Relaxed structures: amorphous Ge18Te52S30

A learned potential made each cell by melting and quenching, and DFT then relaxed it at 0 K.

A cell of the glass, with its volume free (18 Ge, 30 S and 52 Te atoms), relaxed in r2SCAN+rVV10:
100
Lattice="14.8153 0 0 0 14.8153 0 0 0 14.8153" pbc="T T T"
S 12.064 2.404 0.252
Ge 6.955 12.319 0.273
S 11.369 13.887 0.346
Te 10.867 7.153 0.583
Ge 3.568 12.764 0.624
Ge 14.105 1.793 0.945
S 8.699 11.128 0.929
Te 0.923 3.849 1.226
S 1.929 7.536 1.221
Ge 12.221 12.044 1.267
Te 5.502 5.965 1.447
Ge 3.177 9.393 1.44
Te 5.705 8.795 1.539
Ge 0.357 13.935 1.48
Te 5.262 2.647 1.634
Te 8.82 3.876 1.68
S 14.419 11.874 1.702
S 5.387 12.318 1.861
Ge 11.321 3.336 2.145
S 2.475 13.91 2.191
Te 13.281 8.659 2.635
S 12.968 4.799 2.731
S 14.015 0.5 2.788
Ge 9.105 12.053 2.921
S 8.795 14.277 3.035
Ge 0.966 8.237 3.135
S 11.28 11.598 3.242
S 2.284 10.069 3.4
Te 8.893 7.578 3.619
Te 3.254 2.926 3.768
S 11.358 2.192 4.09
Te 4.681 5.813 4.126
Te 8.859 4.943 4.233
S 7.83 11.037 4.369
S 5.594 14.136 4.613
Ge 12.902 3.715 4.714
Te 6.303 8.103 4.82
Te 1.145 6.412 4.979
Ge 7.784 14.31 5.037
Te 12.494 9.074 5.266
Te 0.207 2.502 5.557
S 8.218 1.55 5.827
S 4.645 2.745 5.757
Te 12.416 13.817 5.952
Ge 13.645 6.902 6.127
S 2.548 14.616 6.132
Ge 4.657 0.562 6.189
S 12.121 5.202 6.185
Te 3.464 9.261 6.43
Te 0.61 11.073 6.525
Te 8.659 12.333 6.511
S 4.448 11.438 6.874
Te 6.644 6.262 6.95
Ge 2.58 12.651 7.271
Te 11.59 0.824 7.776
Ge 7.684 1.157 7.948
Te 13.444 12.303 8.039
S 5.577 0.411 8.239
Te 14.457 2.773 8.244
Te 10.105 3.924 8.604
Te 1.065 5.125 8.645
Te 11.322 10.041 8.585
Te 14.063 7.193 8.659
Te 3.547 7.846 8.769
Te 9.339 14.117 8.77
S 7.879 3.046 9.142
Te 6.517 7.917 9.144
Te 9.586 7.724 9.606
Te 2.396 13.58 9.698
Te 4.78 4.901 10.193
Te 3.372 2.546 10.54
Te 3.516 11.298 10.813
Te 11.608 4.456 10.922
Te 12.588 9.247 11.174
Te 14.528 11.22 11.192
S 6.508 14.051 11.155
Te 12.819 13.451 11.371
Te 1.532 7.945 11.484
Te 13.593 2.509 11.571
Te 10.021 1.079 11.879
Te 8.73 8.824 12.017
Te 1.336 3.49 12.192
Ge 5.077 12.721 12.281
S 9.324 12.231 12.355
Ge 8.241 14.17 12.59
Te 3.936 8.265 12.739
Te 5.118 5.587 12.891
Te 8.979 3.494 12.97
Ge 11.328 12.6 13.316
S 6.189 11.123 13.371
Te 6.373 2.81 13.475
Te 14.331 8.378 13.483
S 3.917 14.081 13.67
Te 8.541 6.806 13.844
Te 12.969 5.98 14.013
S 11.9 10.679 14.325
S 0.09 0.235 14.357
Te 2.957 2.561 14.676
S 2.599 10.904 14.671
S 7.473 14.45 14.662

A cell of the glass, with its volume free (18 Ge, 30 S and 52 Te atoms), relaxed in r2SCAN+rVV10:
100
Lattice="14.7414 0 0 0 14.7414 0 0 0 14.7414" pbc="T T T"
S 3.075 6.538 0.027
Ge 4.251 8.393 0.01
Te 12.069 1.793 0.171
S 5.944 11.949 0.155
Ge 4.535 1.532 0.255
Ge 9.948 10.216 0.434
S 6.602 5.616 0.549
Te 14.478 5.294 0.62
Te 13.837 10.702 0.744
S 8.473 14.561 0.692
S 2.754 0.301 0.814
Ge 7.489 3.555 0.89
Ge 4.49 4.99 0.858
S 8.26 8.904 1.111
Te 11.658 4.675 1.541
S 6.02 2.086 1.835
Ge 5.128 11.042 2.018
S 4.844 8.829 2.113
Te 0.489 2.939 2.218
Te 0.558 8.913 2.205
S 10.176 11.411 2.32
S 3.084 11.778 2.627
Te 11.63 0.559 2.74
Te 9.189 3.399 2.796
Ge 3.079 14.035 2.81
Ge 8.403 10.146 2.95
Te 13.737 13.49 2.951
Ge 4.253 4.78 3.321
S 6.717 11.494 3.558
S 5.077 14.36 3.724
S 2.915 6.462 4.032
Te 0.982 0.344 4.181
S 3.322 2.899 4.16
Te 14.011 4.371 4.229
S 6.072 5.327 4.53
Te 13.75 8.473 4.457
S 9.002 8.759 4.6
Ge 4.793 1.447 5.013
Te 11.007 5.444 5.398
Te 13.022 1.669 5.461
Ge 4.608 6.765 5.465
S 5.294 8.896 5.488
S 6.867 2.046 5.602
Te 1.191 11.869 5.931
Ge 7.437 8.967 6.194
Te 7.556 14.499 6.176
Te 11.93 13.757 6.25
Te 0.835 9.189 6.427
Te 10.294 3.101 6.508
Te 3.432 0.71 7.084
Te 2.094 4.692 7.264
Te 12.317 6.818 7.417
S 8.039 7.213 7.447
S 3.954 6.228 7.544
Te 7.892 11.191 7.501
Te 4.891 11.655 7.477
Te 10.767 10.598 7.671
Te 14.564 13.2 7.925
Ge 5.547 14.168 7.864
Te 13.933 2.764 7.986
Te 10.698 0.131 8.479
Te 5.823 3.632 8.578
Te 0.323 6.302 8.65
Te 9.276 4.518 9.164
Ge 7.594 7.941 9.558
S 5.403 8.399 9.578
Te 7.559 1.799 9.674
Te 13.022 0.853 9.841
Ge 4.679 10.487 9.829
Te 2.04 13.212 9.845
Te 2.148 10.037 9.861
S 5.99 14.636 9.966
Te 11.822 4.974 10.201
Te 13.489 9.346 10.159
Te 10.124 11.43 10.224
Te 2.107 2.811 10.252
Te 4.525 4.227 10.919
Te 2.275 7.281 10.885
Te 9.458 8.846 11.069
Te 7.776 5.898 11.18
S 5.618 11.761 11.438
Te 13.107 11.841 11.396
S 8.779 14.53 12.068
Te 11.103 3.228 12.284
Te 14.704 7.988 12.271
Te 0.915 12.676 12.336
Te 0.911 1.827 12.533
Te 0.176 4.558 12.696
S 5.379 0.351 13.3
S 5.969 8.542 13.318
Ge 5.135 10.626 13.279
S 9.158 11.424 13.445
S 7.797 2.977 13.507
Ge 7.538 0.779 13.631
S 3.032 10.044 13.849
Te 10.454 5.421 13.891
Ge 9.723 13.541 13.864
Te 12.274 13.902 13.853
S 3.61 3.432 14.274
Te 12.021 8.839 14.454

A cell of the glass, with its volume free (18 Ge, 30 S and 52 Te atoms), relaxed in r2SCAN+rVV10:
100
Lattice="14.7315 0 0 0 14.7315 0 0 0 14.7315" pbc="T T T"
Te 11.275 12.221 0.02
S 8.285 10.164 0.148
Te 2.052 5.883 0.211
Ge 6.08 10.713 0.401
Te 11.566 1.398 0.492
Te 5.199 4.334 0.741
Te 1.369 10.846 0.97
Te 12.287 5.406 1.215
Te 0.659 0.117 1.384
Te 14.013 3.084 1.398
Te 13.909 9.181 1.629
Te 9.611 3.119 1.717
Ge 4.277 0.249 2.077
S 6.502 14.673 2.132
Te 3.522 2.789 2.318
Te 9.842 8.05 2.293
Te 12.21 13.386 2.286
S 5.414 10.999 2.53
Te 6.957 4.81 2.899
S 8.933 12.156 2.932
Te 7.261 7.547 3.099
Ge 6.744 12.673 3.133
Te 3.622 7.468 3.289
Te 13.065 10.991 3.592
S 3.499 13.792 3.848
Ge 1.322 14.375 3.852
Ge 14.404 3.312 4.018
Te 11.26 6.53 4.098
S 0.306 5.437 4.357
S 9.704 0.576 4.583
S 12.282 3.125 4.704
Te 2.107 9.231 4.68
Ge 8.982 13.217 4.901
Te 1.466 1.864 5.189
S 9.18 3.598 5.173
Te 4.083 5.311 5.173
S 6.789 12.979 5.348
Te 0.27 12.529 5.476
Te 5.455 2.057 5.658
Te 4.09 10.68 5.868
S 9.867 7.148 6.134
Ge 7.68 2.746 6.642
Ge 0.252 5.612 6.601
Ge 10.298 0.347 6.735
S 13.414 7.229 6.685
S 10.263 12.789 6.695
Ge 9.466 5.093 6.808
Ge 12.471 3.075 6.931
S 12.352 0.872 7.432
Te 2.703 6.16 7.387
Te 4.008 13.777 7.581
S 14.491 3.696 7.691
S 7.522 4.651 7.843
Te 7.697 9.714 7.824
Te 1.277 13.738 7.939
S 8.673 1.211 8.01
Te 5.119 8.992 7.95
S 11.067 4.26 8.163
Te 4.281 1.766 8.396
S 0.343 9.49 8.652
Ge 13.324 8.048 8.765
Te 7.516 12.443 8.779
S 11.436 9.188 9.08
S 13.117 12.441 9.352
Te 5.039 12.429 9.881
S 9.443 6.342 9.974
S 13.31 6.363 10.241
Ge 14.598 10.983 10.252
S 10.578 14.687 10.444
Te 2.467 4.122 10.696
Te 7.062 2.812 10.881
Te 5.61 5.358 10.942
Te 1.775 6.91 10.889
Te 3.064 1.051 11.028
Te 4.163 8.176 11.046
Te 14.177 1.106 11.127
Ge 11.863 12.981 11.129
Ge 11.286 6.256 11.258
Ge 11.693 9.579 11.28
Te 1.891 12.145 11.36
Ge 7.79 6.674 11.459
S 7.434 8.918 11.549
Te 8.547 14.08 11.564
S 10.393 11.342 11.703
S 13.76 9.886 11.999
Te 11.132 3.958 12.383
Te 5.43 1.426 12.585
Te 13.882 3.428 12.553
S 11.059 7.983 12.693
Te 13.378 13.816 13.078
Te 2.329 10.098 13.244
Te 2.419 3.558 13.48
Te 5.733 12.75 13.586
S 8.205 6.418 13.711
Ge 7.362 8.481 13.735
Te 8.159 2.76 14.041
Te 14.212 6.656 14.209
Te 9.15 0.038 14.272
S 5.292 8.672 14.573
Te 3.253 13.801 14.701

A cell of the glass, with its volume free (18 Ge, 30 S and 52 Te atoms), relaxed in r2SCAN+rVV10:
100
Lattice="14.8529 0 0 0 14.8529 0 0 0 14.8529" pbc="T T T"
Ge 11.273 6.952 0.046
Ge 6.555 8.102 0.044
S 10.341 8.975 0.149
S 13.49 7.148 0.32
S 8.447 1.827 0.424
S 7.754 6.339 0.778
Te 14.244 10.697 0.83
Te 12.184 14.552 0.978
Ge 2.972 8.632 1.06
Te 0.064 0.115 1.203
S 7.021 9.96 1.157
Te 5.756 13.816 1.206
Ge 1.435 4.719 1.477
Ge 4.689 4.033 1.61
S 10.885 5.471 1.658
Te 9.069 12.718 1.744
S 14.219 3.89 1.914
Ge 13.079 5.792 2.051
S 2.64 3.108 2.354
S 3.665 10.258 2.481
Te 11.75 12.255 2.526
S 6.002 2.431 2.739
Te 1.722 7.038 2.697
Ge 5.728 9.592 2.937
Te 0.34 12.234 2.9
Ge 7.664 6.757 2.982
S 5.551 7.416 3.346
Te 8.827 14.835 3.506
S 9.185 8.311 3.56
S 8.326 4.972 4.136
S 13.353 6.473 4.164
Te 12.796 8.817 4.195
Te 13.347 1.119 4.483
Ge 6.542 3.638 4.49
S 6.609 10.905 4.518
Te 4.562 14.582 4.635
Te 0.405 9.971 4.763
S 4.821 4.899 5.125
Te 9.832 13.299 5.53
Te 1.495 14.835 5.458
Te 11.321 2.589 5.663
Ge 9.038 8.09 5.782
Te 1.35 3.975 6.015
S 7.233 2.255 6.106
Te 2.934 12.58 6.222
Ge 5.968 9.753 6.33
Te 13.812 13.837 6.408
Ge 5.141 1.403 6.476
S 6.973 7.725 6.495
S 3.825 9.332 6.515
S 10.327 6.46 6.614
Ge 3.894 3.541 6.691
Te 1.653 6.663 6.683
S 10.034 9.794 6.855
Te 7.592 13.405 7.238
Te 0.534 11.484 7.589
Te 10.803 0.969 7.812
Te 12.848 4.738 7.915
Ge 11.09 8.12 7.923
S 13.251 8.548 8.017
Te 14.667 2.718 8.305
Te 6.487 11.017 8.526
S 5.152 0.508 8.557
Te 5.209 4.788 8.577
Te 4.575 8.59 9.02
S 1.347 6.647 9.057
Ge 13.957 6.744 9.213
Te 3.133 1.407 9.529
Te 0.746 13.317 9.771
Te 9.01 13.858 9.755
S 10.195 7.566 9.913
Te 12.674 1.304 9.999
Te 9.897 11.263 10.12
Te 12.626 11.846 10.376
Te 3.264 12.504 10.728
Te 4.106 3.674 10.833
Te 2.903 9.821 10.93
Te 5.933 6.956 11.136
Te 12.043 3.67 11.319
Te 8.149 2.423 11.422
S 13.743 7.22 11.396
Ge 11.588 7.751 11.672
Te 6.563 0.222 12.154
Te 7.61 8.644 12.527
Te 6.888 11.461 12.463
Te 9.853 13.794 12.78
S 10.591 6.15 12.91
Te 12.596 13.383 12.877
Te 1.063 2.537 13.07
Te 11.699 9.911 13.166
Ge 9.621 1.542 13.361
Te 1.946 4.997 13.763
Te 4.711 12.623 13.75
Te 11.881 2.68 13.882
S 0.964 13.968 14.053
Te 1.567 9.916 14.165
Te 2.879 0.752 14.285
S 4.93 2.715 14.418
S 4.418 7.672 14.445
Ge 6.44 1.071 14.627

A cell of the glass, with its volume free (18 Ge, 30 S and 52 Te atoms), relaxed in r2SCAN+rVV10:
100
Lattice="14.6787 0 0 0 14.6787 0 0 0 14.6787" pbc="T T T"
Te 12.658 1.692 0.21
Te 0.106 10.385 0.199
Te 5.856 13.266 0.206
Ge 4.032 11.433 0.282
S 2.274 12.852 0.339
Te 1.809 7.038 0.586
Te 9.268 13.623 0.631
Ge 7.421 3.542 0.78
Te 5.959 8.137 1.062
Te 11.982 13.295 1.281
S 6.666 1.614 1.634
Te 11.79 5.103 1.64
Te 9.194 10.002 2.092
Te 4.136 9.829 2.34
Te 2.132 4.924 2.357
S 7.808 4.992 2.414
Te 13.9 2.75 2.611
Te 11.776 10.873 2.781
Te 1.117 0.691 2.884
S 10.113 2.067 2.883
Ge 9.818 4.266 3.1
Ge 8.09 1.241 3.338
Te 4.585 5.892 3.328
Te 6.63 11.855 3.432
Te 12.48 7.074 3.556
Te 14.003 13.377 3.643
Te 8.925 13.495 3.729
Te 4.744 13.869 3.666
Te 9.111 8.008 4.044
Te 0.525 9.384 4.117
Te 1.574 11.822 4.815
Te 2.765 2.633 4.957
S 7.217 2.146 5.171
Te 13.701 5.123 5.247
Te 6.625 8.381 5.248
S 9.805 4.882 5.269
Te 12.999 9.324 5.756
Te 4.226 4.907 5.886
Ge 8.998 3.014 6.242
Te 4.014 13.819 6.367
S 10.871 1.812 6.499
Te 3.887 11 6.611
Te 1.821 6.409 6.74
Te 14.532 0.611 6.89
S 7.701 12.035 6.907
S 11.276 13.032 7.038
Te 0.791 3.22 7.132
Ge 7.604 9.798 7.191
S 9.865 9.491 7.34
Te 13.524 7.124 7.593
Ge 9.7 11.676 7.825
Ge 10.643 0.257 8.106
S 7.768 3.292 8.068
S 7.079 6.507 8.541
Te 3.613 7.64 8.525
S 10.637 5.466 8.7
S 8.557 0.16 8.873
Te 2.231 10.084 8.968
Te 1.312 14.3 9.02
Te 4.724 1.648 9.099
Te 14.481 12.033 9.108
S 6.494 9.862 9.176
Ge 8.559 5.005 9.255
Te 14.216 4.771 9.649
S 12.135 0.666 9.741
Te 12.743 8.888 9.815
S 9.742 11.559 10.037
Ge 7.166 8.009 10.169
Ge 11.74 4.352 10.351
Ge 8.634 13.395 10.6
S 6.437 12.891 10.747
S 9.31 7.97 10.756
Te 4.01 3.755 10.915
Ge 5.337 0.112 11.071
Te 0.46 8.859 11.122
Te 10.865 2.021 11.255
S 7.993 4.406 11.333
Te 0.272 2.29 11.595
S 5.719 7.409 11.797
S 3.338 14.042 11.786
Te 0.155 11.46 12.181
S 11.478 5.56 12.314
S 6.486 1.242 12.641
Te 10.253 13.793 12.597
Te 2.446 5.8 12.83
Ge 9.376 5.189 12.902
Ge 9.229 8.72 12.851
S 3.957 10.262 13.032
S 7.644 10.322 12.974
Ge 4.881 2.723 13.14
Ge 5.819 9.072 13.283
Te 11.317 10.166 13.309
Te 0.211 4.247 13.503
Te 14.569 0.243 13.57
Ge 3.67 14.319 13.982
S 9.308 3.345 14.239
S 8.782 6.957 14.199
S 5.732 4.449 14.299
Te 13.146 8.279 14.25
S 3.355 1.787 14.535

A cell of the glass, with its volume free (18 Ge, 30 S and 52 Te atoms), relaxed in r2SCAN+rVV10:
100
Lattice="14.841 0 0 0 14.841 0 0 0 14.841" pbc="T T T"
Te 14.38 6.826 0.085
Te 7.939 1.887 0.261
Te 1.857 8.257 0.319
Te 12.234 0.91 0.365
Te 11.608 4.723 0.718
Te 6.808 11.866 0.694
Te 10.619 10.325 1.023
Te 4.224 0.09 1.319
Te 7.764 7.3 1.328
Te 2.781 12.363 1.526
S 11.577 13.03 1.771
Te 4.673 6.247 2.001
Te 0.662 10.141 2.012
Te 8.302 13.889 2.042
Te 2.002 3.63 2.323
Te 9.427 2.35 2.539
Te 1.771 0.897 2.607
Te 13.426 4.376 2.797
Te 4.771 3.719 3.091
Ge 6.04 14.419 3.223
Te 13.486 1.608 3.348
Te 9.255 6.231 3.584
S 7.608 9.79 3.772
S 4.014 9.283 3.904
Ge 12.098 12.87 3.864
S 14.346 13.211 3.884
Ge 1.792 9.091 4.116
S 5.204 12.488 4.059
Te 7.632 3.427 4.364
Te 1.069 6.649 4.68
S 11.264 10.921 4.652
Ge 7.989 7.948 5.056
Ge 6.818 11.372 5.147
Te 5.981 1.208 5.231
S 11.272 14.174 5.524
S 12.328 7.685 5.58
S 0.995 10.543 5.588
S 6.074 6.949 5.698
Ge 4.765 8.743 5.943
S 8.165 12.939 5.938
S 2.244 13.833 5.942
Ge 0.016 14.046 5.918
Ge 10.289 12.25 6.124
Te 14.138 1.691 6.2
S 10.057 5 6.566
Ge 14.243 7.156 6.628
S 9.073 8.566 6.918
S 5.808 10.458 6.904
Ge 10.749 7.088 7.042
Te 2.569 2.929 7.194
S 3.26 8.09 7.447
S 13.91 12.629 7.394
S 14.032 5.098 7.476
Ge 1.649 9.653 7.502
Ge 2.759 0.341 7.661
S 8.714 2.064 7.872
Te 5.176 3.631 7.878
S 10.717 11.277 8.1
S 14.747 8.547 8.356
Te 5.072 14.295 8.449
Ge 9.716 3.975 8.53
S 2.377 11.298 8.827
Ge 0.601 12.695 9.002
S 11.438 7.235 9.143
S 1.163 0.012 9.235
Ge 12.733 5.402 9.279
S 11.387 14.752 9.315
S 11.642 3.461 9.506
Ge 9.337 0.788 9.582
Ge 10.286 12.831 9.601
S 8.21 13.685 9.599
S 8.379 5.167 9.855
Te 6.173 9.682 10.182
Te 5.117 3.031 10.729
Te 1.816 5.832 10.671
Te 4.763 6.135 10.664
Te 1.686 3.073 10.851
Te 4.127 13.647 10.984
Te 14.142 11.876 11.108
Ge 7.74 3.542 11.308
Te 3.906 8.748 11.326
S 9.226 1.861 11.513
Te 13.823 5.656 11.548
S 10.701 11.733 11.505
Te 7.902 8.922 12.4
Te 5.928 0.035 12.631
Te 1.452 11.657 12.806
Te 13.277 14.499 12.877
Te 13.177 8.467 12.977
Te 7.511 12.58 12.979
Te 10.5 13.562 13.073
Te 1.525 2.949 13.63
Te 12.719 3.129 13.574
Te 7.988 4.464 13.757
Te 4.311 3.212 13.961
Te 4.354 6.03 13.951
Te 5.939 8.904 14.254
Te 12.985 10.782 14.475
Te 10.071 7.867 14.611
Te 0.777 13.613 14.773
